Relaxed structures: Pnma Cr3C2(001) on P-4m2 InGaSb2(100) [zincblende (110)]

9 cells of Cr3C2(001) on 5 of InGaSb2(100), with [1-20] along [011]; the film is strained by +4.5% and −0.4% in the plane and −1.4% along its normal. The learned potential PET-MAD placed the film on the substrate, for up to three pairs of terminations. DFT then relaxed up to 6 Å on each side of the interface, with the rest of the substrate held and the rest of the film rigid, and the same atoms of each slab alone.

The interface (72 C, 108 Cr, 25 Ga, 25 In and 50 Sb atoms), relaxed in r2SCAN+rVV10:
280
Lattice="4.4447 6.3882 0 -13.3339 12.7764 0 0 0 46.08" pbc="T T F"
Sb -0.003 1.559 7.008
Sb -4.447 7.947 7.008
Sb -0.003 7.947 7.008
Sb -8.892 14.336 7.008
Sb -4.447 14.336 7.008
Ga -2.225 2.757 7.869
Ga -6.67 9.146 7.869
Ga -2.225 9.146 7.869
Ga -11.115 15.534 7.869
Ga -6.67 15.534 7.869
In 0.003 0.08 9.441
In -4.442 6.468 9.441
In 0.003 6.468 9.441
In -8.887 12.856 9.441
In -4.442 12.856 9.441
Sb -2.223 4.736 9.601
Sb 2.222 4.736 9.601
Sb -11.112 11.124 9.601
Sb -6.668 11.124 9.601
Sb -2.223 11.124 9.601
Sb 0 1.708 11.769
Ga -2.222 3.194 11.769
Ga 2.222 3.194 11.769
Sb -4.445 8.096 11.769
Sb 0 8.096 11.769
Ga -6.667 9.582 11.769
Ga -2.222 9.582 11.769
Sb -8.889 14.484 11.769
Sb -4.445 14.484 11.769
Ga -6.667 15.971 11.769
In 0 0 13.991
Sb -2.222 4.681 13.991
Sb 2.222 4.681 13.991
In -4.445 6.388 13.991
In 0 6.388 13.991
Sb -11.112 11.069 13.991
Sb -6.667 11.069 13.991
Sb -2.222 11.069 13.991
In -8.889 12.776 13.991
In -4.445 12.776 13.991
Sb 0 1.708 16.213
Ga -2.222 3.194 16.213
Ga 2.222 3.194 16.213
Sb -4.445 8.096 16.213
Sb 0 8.096 16.213
Ga -6.667 9.582 16.213
Ga -2.222 9.582 16.213
Sb -8.889 14.484 16.213
Sb -4.445 14.484 16.213
Ga -6.667 15.971 16.213
In 0 0 18.436
Sb -2.222 4.681 18.436
Sb 2.222 4.681 18.436
In -4.445 6.388 18.436
In 0 6.388 18.436
Sb -11.112 11.069 18.436
Sb -6.667 11.069 18.436
Sb -2.222 11.069 18.436
In -8.889 12.776 18.436
In -4.445 12.776 18.436
Sb 0 1.708 20.658
Ga -2.222 3.194 20.658
Ga 2.222 3.194 20.658
Sb -4.445 8.096 20.658
Sb 0 8.096 20.658
Ga -6.667 9.582 20.658
Ga -2.222 9.582 20.658
Sb -8.889 14.484 20.658
Sb -4.445 14.484 20.658
Ga -6.667 15.971 20.658
Sb -6.599 11.248 22.742
In -4.427 6.248 22.772
Sb -11.144 11.145 22.807
In -0.039 0.069 22.938
Sb 2.205 4.695 22.877
In -0.049 6.38 22.906
Sb -2.219 10.983 22.908
In -8.899 12.814 22.898
In -4.306 12.848 22.932
Sb -2.202 4.564 22.957
Sb -4.55 8.071 24.853
Ga -6.525 9.837 24.933
Sb -4.327 14.778 24.997
Ga -6.712 16.031 24.957
Ga 2.185 3.229 25.101
Ga -2.327 9.452 25.109
Sb -8.887 14.517 25.123
Sb -0.069 8.023 25.196
Sb -0.028 1.688 25.265
Ga -2.311 3.127 25.264
Sb -5.641 11.22 27.132
In -4.815 6.619 27.197
Sb -2.689 11.003 27.222
Sb -2.622 4.756 27.316
In -0.095 6.108 27.261
Sb -10.547 10.772 27.261
In -12.953 12.564 27.31
In -8.714 12.958 27.445
In -4.03 13.729 27.54
Sb 2.478 4.254 27.6
C 0.378 0.888 29.504
C -6.583 8.679 29.536
C -7.551 14.356 29.511
Cr 1.489 2.55 29.572
C -0.127 3.699 29.596
Cr -4.401 4.625 29.622
Cr 1.018 5.308 29.608
C -0.625 6.562 29.59
C -1.093 9.39 29.552
Cr -5.518 10.286 29.617
C -7.09 11.498 29.646
Cr -11.332 12.366 29.556
Cr -5.921 13.086 29.586
Cr -6.449 15.972 29.611
C -6.051 5.854 29.654
Cr -4.956 7.458 29.677
Cr 0.497 8.186 29.661
C -8.044 17.175 29.659
Cr -2.588 10.613 29.938
Cr -1.628 4.908 29.972
Cr 3.788 5.657 30.015
Cr -8.524 12.766 30.032
Cr -3.11 13.485 30.034
Cr -1.09 2.092 30.052
Cr -2.092 7.785 30.054
Cr -8.078 9.912 30.09
Cr -9.031 15.585 30.062
C -2.878 3.344 30.308
C -3.394 6.235 30.288
C 2.063 6.906 30.283
C -3.93 9.034 30.3
C -9.804 11.164 30.319
C -4.399 11.869 30.301
C -10.368 13.991 30.338
C 2.53 4.066 30.386
C -4.96 14.705 30.352
Cr -12.598 13.661 31.546
Cr 0.196 3.795 31.589
Cr -5.753 5.876 31.616
Cr -0.291 6.547 31.58
Cr -6.226 8.72 31.606
Cr -0.809 9.474 31.583
Cr -6.726 11.58 31.612
Cr -7.186 14.381 31.574
Cr -7.714 17.266 31.598
Cr -3.412 4.741 31.788
Cr 2.03 5.461 31.818
Cr -3.903 7.565 31.821
Cr 1.522 8.276 31.796
Cr -9.85 9.721 31.829
Cr -4.386 10.428 31.778
Cr -10.314 12.54 31.807
Cr -4.899 13.23 31.804
Cr -10.823 15.384 31.817
C -0.877 2.144 32.039
C -1.392 4.981 32.071
C -7.324 7.124 32.081
C -1.873 7.829 32.053
C -7.818 9.954 32.071
C -2.38 10.664 32.073
C -8.296 12.804 32.082
C -8.791 15.631 32.062
C -9.282 18.49 32.072
C 1.684 3.958 33.143
C -4.24 6.076 33.135
C 1.193 6.792 33.14
C -4.73 8.923 33.131
C 0.7 9.633 33.126
C -10.663 11.053 33.145
C -5.223 11.751 33.141
C -11.146 13.883 33.145
C -5.72 14.592 33.145
Cr -1.715 3.487 33.368
Cr -2.205 6.339 33.37
Cr 3.225 7.06 33.368
Cr -8.147 8.471 33.377
Cr -2.709 9.173 33.366
Cr -8.635 11.304 33.382
Cr -3.203 12.011 33.375
Cr -9.127 14.149 33.371
Cr -9.619 16.988 33.375
Cr 0.6 2.337 33.698
Cr 0.099 5.179 33.733
Cr -5.818 7.313 33.719
Cr -0.391 8.023 33.697
Cr -6.315 10.148 33.709
Cr -0.881 10.859 33.723
Cr -12.246 12.289 33.722
Cr -6.804 12.992 33.727
Cr -7.304 15.824 33.712
C -1.639 2.048 34.908
C -2.132 4.888 34.908
C 3.3 5.597 34.908
C -2.626 7.727 34.908
C -8.553 9.856 34.908
C -3.12 10.566 34.908
C -9.046 12.695 34.908
C -3.614 13.405 34.908
C -9.54 15.535 34.908
Cr 1.974 3.995 35.142
Cr -3.952 6.125 35.142
Cr 1.48 6.834 35.142
Cr -4.446 8.964 35.142
Cr 0.986 9.674 35.142
Cr -10.372 11.093 35.142
Cr -4.94 11.803 35.142
Cr -10.866 13.932 35.142
Cr -5.434 14.642 35.142
Cr -0.207 0.793 35.654
Cr -0.701 3.632 35.654
Cr -1.195 6.471 35.654
Cr -7.121 8.601 35.654
Cr -1.689 9.31 35.654
Cr -7.615 11.44 35.654
Cr -2.183 12.15 35.654
Cr -8.109 14.279 35.654
Cr -8.603 17.118 35.654
C 1.081 2.41 35.904
C 0.587 5.249 35.904
C -5.34 7.378 35.904
C 0.093 8.088 35.904
C -5.833 10.217 35.904
C -0.401 10.927 35.904
C -11.76 12.347 35.904
C -6.327 13.057 35.904
C -6.821 15.896 35.904
Cr -2.621 4.826 37.079
Cr 2.811 5.536 37.079
Cr -3.115 7.665 37.079
Cr 2.317 8.375 37.079
Cr -9.041 9.795 37.079
Cr -3.609 10.504 37.079
Cr -9.535 12.634 37.079
Cr -4.103 13.344 37.079
Cr -10.029 15.473 37.079
Cr 0.977 3.834 37.492
Cr -4.949 5.963 37.492
Cr 0.484 6.673 37.492
Cr -5.443 8.802 37.492
Cr -0.01 9.512 37.492
Cr -11.369 10.932 37.492
Cr -5.937 11.642 37.492
Cr -11.863 13.771 37.492
Cr -6.43 14.481 37.492
C -0.52 0.766 37.686
C -1.014 3.605 37.686
C -1.508 6.444 37.686
C -7.434 8.574 37.686
C -2.001 9.284 37.686
C -7.928 11.413 37.686
C -2.495 12.123 37.686
C -8.421 14.252 37.686
C -8.915 17.091 37.686
C -4.047 4.639 38.692
C 1.386 5.349 38.692
C -4.541 7.478 38.692
C 0.892 8.188 38.692
C -5.035 10.318 38.692
C -10.961 12.447 38.692
C -5.528 13.157 38.692
C -11.455 15.286 38.692
C -6.022 15.996 38.692
Cr -0.211 2.254 38.92
Cr -0.705 5.094 38.92
Cr -6.632 7.223 38.92
Cr -1.199 7.933 38.92
Cr -7.125 10.062 38.92
Cr -1.693 10.772 38.92
Cr -7.619 12.901 38.92
Cr -8.113 15.741 38.92
Cr -8.607 18.58 38.92
Cr -2.507 3.426 39.089
Cr -3 6.265 39.089
Cr 2.432 6.975 39.089
Cr -3.494 9.104 39.089
Cr -9.42 11.233 39.089
Cr -3.988 11.943 39.089
Cr -9.914 14.073 39.089
Cr -4.482 14.783 39.089
Cr -10.408 16.912 39.089

The strained slab of Pnma Cr3C2(001) alone (72 C and 108 Cr atoms), relaxed in r2SCAN+rVV10:
180
Lattice="4.4447 6.3882 0 -13.3339 12.7764 0 0 0 23.04" pbc="T T F"
C 0.435 0.893 6.798
C -0.059 3.732 6.798
C -5.985 5.862 6.798
C -0.553 6.572 6.798
C -6.479 8.701 6.798
C -1.047 9.411 6.798
C -6.973 11.54 6.798
C -7.467 14.379 6.798
C -7.961 17.219 6.798
Cr 1.512 2.514 6.931
Cr -4.414 4.643 6.931
Cr 1.018 5.353 6.931
Cr -4.908 7.482 6.931
Cr 0.525 8.192 6.93
Cr -5.402 10.322 6.931
Cr -11.328 12.451 6.931
Cr -5.895 13.161 6.93
Cr -6.389 16 6.931
Cr -1.052 2.122 7.264
Cr -1.546 4.961 7.264
Cr 3.886 5.671 7.264
Cr -2.04 7.8 7.264
Cr -7.966 9.93 7.264
Cr -2.534 10.639 7.264
Cr -8.46 12.769 7.264
Cr -3.028 13.479 7.264
Cr -8.954 15.608 7.264
C -2.799 3.387 7.443
C 2.633 4.097 7.443
C -3.293 6.226 7.443
C 2.139 6.936 7.444
C -3.787 9.066 7.443
C -9.713 11.195 7.443
C -4.281 11.905 7.443
C -10.207 14.034 7.444
C -4.775 14.744 7.444
Cr 0.194 3.775 8.833
Cr -5.732 5.904 8.833
Cr -0.3 6.614 8.832
Cr -6.226 8.743 8.833
Cr -0.794 9.453 8.833
Cr -6.72 11.582 8.833
Cr -12.646 13.712 8.833
Cr -7.214 14.422 8.832
Cr -7.708 17.261 8.833
Cr -3.408 4.753 9
Cr 2.025 5.462 9
Cr -3.902 7.592 9
Cr 1.531 8.302 9
Cr -9.828 9.721 9
Cr -4.396 10.431 9
Cr -10.322 12.56 9
Cr -4.889 13.27 9
Cr -10.816 15.4 9
C -0.895 2.162 9.275
C -1.389 5.001 9.275
C -7.315 7.13 9.275
C -1.883 7.84 9.275
C -7.809 9.97 9.275
C -2.377 10.679 9.275
C -8.303 12.809 9.275
C -8.797 15.648 9.275
C -9.29 18.487 9.275
C 1.706 3.967 10.337
C -4.22 6.096 10.337
C 1.212 6.806 10.337
C -4.714 8.935 10.337
C 0.718 9.645 10.337
C -10.64 11.065 10.337
C -5.208 11.774 10.337
C -11.134 13.904 10.337
C -5.702 14.614 10.337
Cr -1.703 3.512 10.579
Cr -2.196 6.351 10.579
Cr 3.236 7.061 10.579
Cr -8.123 8.48 10.579
Cr -2.69 9.19 10.579
Cr -8.616 11.319 10.579
Cr -3.184 12.029 10.579
Cr -9.11 14.159 10.579
Cr -9.604 16.998 10.579
Cr 0.621 2.361 10.941
Cr 0.127 5.2 10.941
Cr -5.799 7.329 10.941
Cr -0.367 8.039 10.941
Cr -6.293 10.168 10.941
Cr -0.861 10.878 10.941
Cr -12.219 12.298 10.941
Cr -6.787 13.008 10.941
Cr -7.281 15.847 10.941
C -1.614 2.065 12.116
C -2.108 4.904 12.116
C 3.324 5.614 12.116
C -2.602 7.743 12.116
C -8.528 9.873 12.116
C -3.096 10.582 12.116
C -9.022 12.712 12.116
C -3.59 13.422 12.116
C -9.516 15.551 12.116
Cr -3.434 3.302 12.35
Cr 1.998 4.011 12.35
Cr -3.928 6.141 12.35
Cr 1.504 6.851 12.35
Cr -4.422 8.98 12.35
Cr -10.348 11.11 12.35
Cr -4.916 11.819 12.35
Cr -10.842 13.949 12.35
Cr -5.41 14.659 12.35
Cr -0.183 0.809 12.863
Cr -0.677 3.648 12.863
Cr -1.171 6.487 12.863
Cr -7.097 8.617 12.863
Cr -1.665 9.327 12.863
Cr -7.591 11.456 12.863
Cr -2.158 12.166 12.863
Cr -8.085 14.295 12.863
Cr -8.578 17.135 12.863
C 1.105 2.426 13.112
C 0.611 5.265 13.112
C -5.315 7.394 13.112
C 0.117 8.104 13.112
C -5.809 10.234 13.112
C -0.377 10.944 13.112
C -11.735 12.363 13.112
C -6.303 13.073 13.112
C -6.797 15.912 13.112
Cr -2.597 4.842 14.287
Cr 2.836 5.552 14.287
Cr -3.091 7.681 14.287
Cr 2.342 8.391 14.287
Cr -9.017 9.811 14.287
Cr -3.584 10.521 14.287
Cr -9.511 12.65 14.287
Cr -4.078 13.36 14.287
Cr -10.005 15.489 14.287
Cr 1.002 3.85 14.7
Cr -4.924 5.98 14.7
Cr 0.508 6.689 14.7
Cr -5.418 8.819 14.7
Cr 0.014 9.528 14.7
Cr -11.345 10.948 14.7
Cr -5.912 11.658 14.7
Cr -11.838 13.787 14.7
Cr -6.406 14.497 14.7
C -0.495 0.782 14.894
C -0.989 3.621 14.894
C -1.483 6.461 14.894
C -7.409 8.59 14.894
C -1.977 9.3 14.894
C -7.903 11.429 14.894
C -2.471 12.139 14.894
C -8.397 14.268 14.894
C -8.891 17.108 14.894
C -4.022 4.655 15.9
C 1.41 5.365 15.9
C -4.516 7.495 15.9
C 0.916 8.204 15.9
C -5.01 10.334 15.9
C -10.936 12.463 15.9
C -5.504 13.173 15.9
C -11.43 15.302 15.9
C -5.998 16.012 15.9
Cr -0.187 2.271 16.129
Cr -0.681 5.11 16.129
Cr -6.607 7.239 16.129
Cr -1.175 7.949 16.129
Cr -7.101 10.079 16.129
Cr -1.669 10.788 16.129
Cr -7.595 12.918 16.129
Cr -8.089 15.757 16.129
Cr -8.583 18.596 16.129
Cr -2.482 3.442 16.297
Cr -2.976 6.281 16.297
Cr 2.456 6.991 16.297
Cr -3.47 9.12 16.297
Cr -9.396 11.25 16.297
Cr -3.964 11.96 16.297
Cr -9.89 14.089 16.297
Cr -4.458 14.799 16.297
Cr -10.384 16.928 16.297
